Relaxed structures from a DFT study of CH3CHCH2 adsorbed on Mo(110)

They can include metastable forms and reference structures, such as a clean host or a free molecule. Learned potentials proposed many of the starting structures, and made any amorphous part.

A slab (C3H6Mo64), relaxed in rev-vdW-DF2 with the first 32 atoms held:
73
Lattice="10.9074 0 0 -3.6358 10.2836 0 0 0 25" pbc="T T F"
Mo 0 0 6
Mo 2.727 0 6
Mo 5.454 0 6
Mo 8.181 0 6
Mo -0.909 2.571 6
Mo 1.818 2.571 6
Mo 4.545 2.571 6
Mo 7.272 2.571 6
Mo -1.818 5.142 6
Mo 0.909 5.142 6
Mo 3.636 5.142 6
Mo 6.363 5.142 6
Mo -2.727 7.713 6
Mo 0 7.713 6
Mo 2.727 7.713 6
Mo 5.454 7.713 6
Mo 0.909 1.285 8.226
Mo 3.636 1.285 8.226
Mo 6.363 1.285 8.226
Mo 9.089 1.285 8.226
Mo 0 3.856 8.226
Mo 2.727 3.856 8.226
Mo 5.454 3.856 8.226
Mo 8.181 3.856 8.226
Mo -0.909 6.427 8.226
Mo 1.818 6.427 8.226
Mo 4.545 6.427 8.226
Mo 7.272 6.427 8.226
Mo -1.818 8.998 8.226
Mo 0.909 8.998 8.226
Mo 3.636 8.998 8.226
Mo 6.363 8.998 8.226
Mo 0.918 5.165 10.439
Mo 4.533 10.258 10.439
Mo 2.717 0.006 10.467
Mo 5.45 0 10.461
Mo 10.905 -0.001 10.477
Mo -0.901 2.57 10.463
Mo 1.812 2.579 10.476
Mo 4.551 2.572 10.45
Mo 7.281 2.57 10.463
Mo -1.816 5.14 10.469
Mo 3.641 5.14 10.469
Mo 6.37 5.14 10.464
Mo -2.726 7.715 10.46
Mo -0.005 7.713 10.46
Mo 2.727 7.711 10.466
Mo 5.456 7.71 10.464
Mo 3.649 1.294 12.611
Mo 6.335 1.296 12.593
Mo 9.065 1.267 12.587
Mo 5.498 3.842 12.605
Mo 2.76 3.862 12.579
Mo 8.186 3.87 12.643
Mo -0.911 6.421 12.595
Mo 1.797 6.418 12.597
Mo 4.543 6.434 12.598
Mo 7.28 6.428 12.605
Mo -1.82 9.008 12.613
Mo 0.914 8.99 12.594
Mo 3.641 8.982 12.594
Mo 6.374 9.001 12.608
Mo 0.992 1.274 12.683
Mo -0.02 3.792 12.662
C 9.561 2.763 14.374
C 0.151 2.703 14.548
H 9.111 1.715 14.565
H 0.461 1.604 14.665
H 9.021 3.405 15.096
H 1.886 3.45 15.63
C 0.787 3.465 15.705
H 0.464 4.517 15.702
H 0.504 3.022 16.677

A slab (C3H6Mo64), relaxed in rev-vdW-DF2 with the first 32 atoms held:
73
Lattice="10.9074 0 0 -3.6358 10.2836 0 0 0 25" pbc="T T F"
Mo 0 0 6
Mo 2.727 0 6
Mo 5.454 0 6
Mo 8.181 0 6
Mo -0.909 2.571 6
Mo 1.818 2.571 6
Mo 4.545 2.571 6
Mo 7.272 2.571 6
Mo -1.818 5.142 6
Mo 0.909 5.142 6
Mo 3.636 5.142 6
Mo 6.363 5.142 6
Mo -2.727 7.713 6
Mo 0 7.713 6
Mo 2.727 7.713 6
Mo 5.454 7.713 6
Mo 0.909 1.285 8.226
Mo 3.636 1.285 8.226
Mo 6.363 1.285 8.226
Mo 9.089 1.285 8.226
Mo 0 3.856 8.226
Mo 2.727 3.856 8.226
Mo 5.454 3.856 8.226
Mo 8.181 3.856 8.226
Mo -0.909 6.427 8.226
Mo 1.818 6.427 8.226
Mo 4.545 6.427 8.226
Mo 7.272 6.427 8.226
Mo -1.818 8.998 8.226
Mo 0.909 8.998 8.226
Mo 3.636 8.998 8.226
Mo 6.363 8.998 8.226
Mo 6.369 5.139 10.45
Mo 5.453 0.003 10.459
Mo 8.181 -0.001 10.466
Mo 1.812 2.562 10.465
Mo 4.531 2.58 10.478
Mo 7.267 2.57 10.458
Mo 9.984 2.567 10.457
Mo 0.925 5.129 10.475
Mo 9.09 5.137 10.455
Mo 3.641 5.151 10.461
Mo -2.724 7.711 10.461
Mo 0.006 7.713 10.456
Mo 2.726 7.727 10.456
Mo 5.458 7.711 10.474
Mo -3.632 10.281 10.475
Mo -0.904 10.278 10.45
Mo 0.938 1.242 12.573
Mo 3.648 1.268 12.597
Mo 6.375 1.276 12.608
Mo 9.077 1.289 12.599
Mo -0.017 3.882 12.621
Mo 5.472 3.851 12.592
Mo 8.176 3.86 12.606
Mo -0.924 6.437 12.59
Mo 1.795 6.422 12.623
Mo 4.595 6.419 12.573
Mo 7.287 6.424 12.606
Mo -1.81 8.987 12.607
Mo 0.905 9.001 12.605
Mo 3.627 9.007 12.6
Mo 6.355 9.004 12.607
Mo 2.708 3.868 12.736
C 1.389 3.893 14.579
C 2.248 5.085 14.603
H 1.611 6.033 14.647
H 0.283 4.125 14.694
H 1.644 3.062 15.248
H 4.065 6.008 15.391
C 3.372 5.181 15.622
H 3.962 4.252 15.654
H 2.963 5.358 16.634

A slab (C3H6Mo64), relaxed in rev-vdW-DF2 with the first 32 atoms held:
73
Lattice="10.9074 0 0 -3.6358 10.2836 0 0 0 25" pbc="T T F"
Mo 0 0 6
Mo 2.727 0 6
Mo 5.454 0 6
Mo 8.181 0 6
Mo -0.909 2.571 6
Mo 1.818 2.571 6
Mo 4.545 2.571 6
Mo 7.272 2.571 6
Mo -1.818 5.142 6
Mo 0.909 5.142 6
Mo 3.636 5.142 6
Mo 6.363 5.142 6
Mo -2.727 7.713 6
Mo 0 7.713 6
Mo 2.727 7.713 6
Mo 5.454 7.713 6
Mo 0.909 1.285 8.226
Mo 3.636 1.285 8.226
Mo 6.363 1.285 8.226
Mo 9.089 1.285 8.226
Mo 0 3.856 8.226
Mo 2.727 3.856 8.226
Mo 5.454 3.856 8.226
Mo 8.181 3.856 8.226
Mo -0.909 6.427 8.226
Mo 1.818 6.427 8.226
Mo 4.545 6.427 8.226
Mo 7.272 6.427 8.226
Mo -1.818 8.998 8.226
Mo 0.909 8.998 8.226
Mo 3.636 8.998 8.226
Mo 6.363 8.998 8.226
Mo 5.465 0.024 10.44
Mo 9.079 5.115 10.439
Mo 8.184 0.001 10.466
Mo -0.907 2.568 10.462
Mo 1.818 2.576 10.463
Mo 4.538 2.568 10.464
Mo 7.273 2.57 10.466
Mo 0.906 5.142 10.473
Mo 3.626 5.147 10.468
Mo 6.36 5.144 10.463
Mo -2.714 7.712 10.464
Mo 0.005 7.717 10.459
Mo 2.721 7.718 10.476
Mo 5.459 7.714 10.454
Mo -3.625 10.28 10.468
Mo -0.906 10.278 10.473
Mo 0.909 1.304 12.589
Mo 3.643 1.284 12.594
Mo 6.347 1.278 12.601
Mo 9.089 1.291 12.602
Mo 5.461 3.849 12.597
Mo 8.186 3.839 12.594
Mo 0.013 3.856 12.61
Mo 2.723 3.873 12.611
Mo -0.937 6.399 12.577
Mo 4.554 6.438 12.613
Mo 7.242 6.43 12.591
Mo 0.906 8.962 12.646
Mo 3.667 9.005 12.581
Mo 6.385 8.984 12.588
Mo 1.896 6.428 12.682
Mo -1.788 8.991 12.691
C -0.488 7.889 14.396
H -0.88 6.809 14.54
C 1.008 7.832 14.525
H 1.369 6.783 14.753
H -2.141 9.373 14.793
H 1.476 8.49 15.273
C -1.316 8.781 15.309
H -0.686 9.544 15.787
H -1.86 8.2 16.07

A slab (C3H6Mo64), relaxed in rev-vdW-DF2 with the first 32 atoms held:
73
Lattice="10.9074 0 0 -3.6358 10.2836 0 0 0 25" pbc="T T F"
Mo 0 0 6
Mo 2.727 0 6
Mo 5.454 0 6
Mo 8.181 0 6
Mo -0.909 2.571 6
Mo 1.818 2.571 6
Mo 4.545 2.571 6
Mo 7.272 2.571 6
Mo -1.818 5.142 6
Mo 0.909 5.142 6
Mo 3.636 5.142 6
Mo 6.363 5.142 6
Mo -2.727 7.713 6
Mo 0 7.713 6
Mo 2.727 7.713 6
Mo 5.454 7.713 6
Mo 0.909 1.285 8.226
Mo 3.636 1.285 8.226
Mo 6.363 1.285 8.226
Mo 9.089 1.285 8.226
Mo 0 3.856 8.226
Mo 2.727 3.856 8.226
Mo 5.454 3.856 8.226
Mo 8.181 3.856 8.226
Mo -0.909 6.427 8.226
Mo 1.818 6.427 8.226
Mo 4.545 6.427 8.226
Mo 7.272 6.427 8.226
Mo -1.818 8.998 8.226
Mo 0.909 8.998 8.226
Mo 3.636 8.998 8.226
Mo 6.363 8.998 8.226
Mo 0.923 5.161 10.437
Mo 4.54 10.264 10.447
Mo -0.001 0.002 10.474
Mo 2.724 0.004 10.457
Mo 5.456 0.002 10.464
Mo 1.804 2.584 10.481
Mo 4.545 2.573 10.454
Mo 7.28 2.567 10.471
Mo 9.994 2.567 10.456
Mo -1.808 5.131 10.475
Mo 3.636 5.139 10.466
Mo 6.363 5.143 10.458
Mo -2.726 7.713 10.459
Mo -0.002 7.71 10.462
Mo 2.728 7.714 10.47
Mo 5.456 7.715 10.466
Mo 0.987 1.237 12.632
Mo 3.655 1.285 12.604
Mo 6.346 1.289 12.587
Mo 9.112 1.287 12.613
Mo 2.743 3.859 12.598
Mo 5.461 3.853 12.605
Mo 8.135 3.894 12.631
Mo -0.906 6.425 12.59
Mo 1.81 6.415 12.597
Mo 4.548 6.433 12.598
Mo 7.271 6.431 12.608
Mo -1.815 8.993 12.603
Mo 0.912 8.992 12.594
Mo 3.643 8.998 12.603
Mo 6.364 8.999 12.607
Mo -0.009 3.808 12.705
C 9.442 2.929 14.326
H 9.185 1.846 14.609
C -0.114 3.293 14.84
H 8.611 3.565 14.755
H 0.755 1.257 14.885
H -0.093 4.236 15.405
C 0.698 2.201 15.494
H 1.73 2.521 15.689
H 0.246 1.863 16.447

A slab (C3H6Mo64), relaxed in rev-vdW-DF2 with the first 32 atoms held:
73
Lattice="10.9074 0 0 -3.6358 10.2836 0 0 0 25" pbc="T T F"
Mo 0 0 6
Mo 2.727 0 6
Mo 5.454 0 6
Mo 8.181 0 6
Mo -0.909 2.571 6
Mo 1.818 2.571 6
Mo 4.545 2.571 6
Mo 7.272 2.571 6
Mo -1.818 5.142 6
Mo 0.909 5.142 6
Mo 3.636 5.142 6
Mo 6.363 5.142 6
Mo -2.727 7.713 6
Mo 0 7.713 6
Mo 2.727 7.713 6
Mo 5.454 7.713 6
Mo 0.909 1.285 8.226
Mo 3.636 1.285 8.226
Mo 6.363 1.285 8.226
Mo 9.089 1.285 8.226
Mo 0 3.856 8.226
Mo 2.727 3.856 8.226
Mo 5.454 3.856 8.226
Mo 8.181 3.856 8.226
Mo -0.909 6.427 8.226
Mo 1.818 6.427 8.226
Mo 4.545 6.427 8.226
Mo 7.272 6.427 8.226
Mo -1.818 8.998 8.226
Mo 0.909 8.998 8.226
Mo 3.636 8.998 8.226
Mo 6.363 8.998 8.226
Mo 0.005 7.71 10.446
Mo -0.004 0.01 10.459
Mo 8.182 0.002 10.457
Mo 1.82 2.572 10.469
Mo 4.548 2.564 10.471
Mo 7.274 2.566 10.45
Mo 9.996 2.573 10.459
Mo 0.903 5.141 10.462
Mo 3.631 5.141 10.46
Mo 6.35 5.135 10.46
Mo 9.074 5.152 10.474
Mo -2.718 7.719 10.461
Mo 2.737 7.702 10.463
Mo 5.471 7.699 10.479
Mo -0.907 10.279 10.474
Mo 1.817 10.281 10.456
Mo 0.9 1.298 12.6
Mo 3.632 1.284 12.61
Mo 6.37 1.278 12.608
Mo 9.087 1.29 12.61
Mo 0.016 3.849 12.609
Mo 2.721 3.847 12.599
Mo 5.462 3.81 12.573
Mo 8.191 3.837 12.586
Mo -0.901 6.419 12.598
Mo 1.788 6.425 12.573
Mo -1.762 8.982 12.576
Mo 0.919 8.991 12.609
Mo 3.619 9.029 12.571
Mo 6.336 9.025 12.615
Mo 4.582 6.413 12.717
Mo 7.263 6.452 12.715
H 3.77 6.887 14.463
C 6.905 7.747 14.557
C 6.06 6.541 14.699
H 6.32 8.701 14.728
H 6.568 5.673 15.143
C 4.645 6.663 15.213
H 7.826 7.796 15.151
H 4.319 5.751 15.728
H 4.529 7.537 15.874
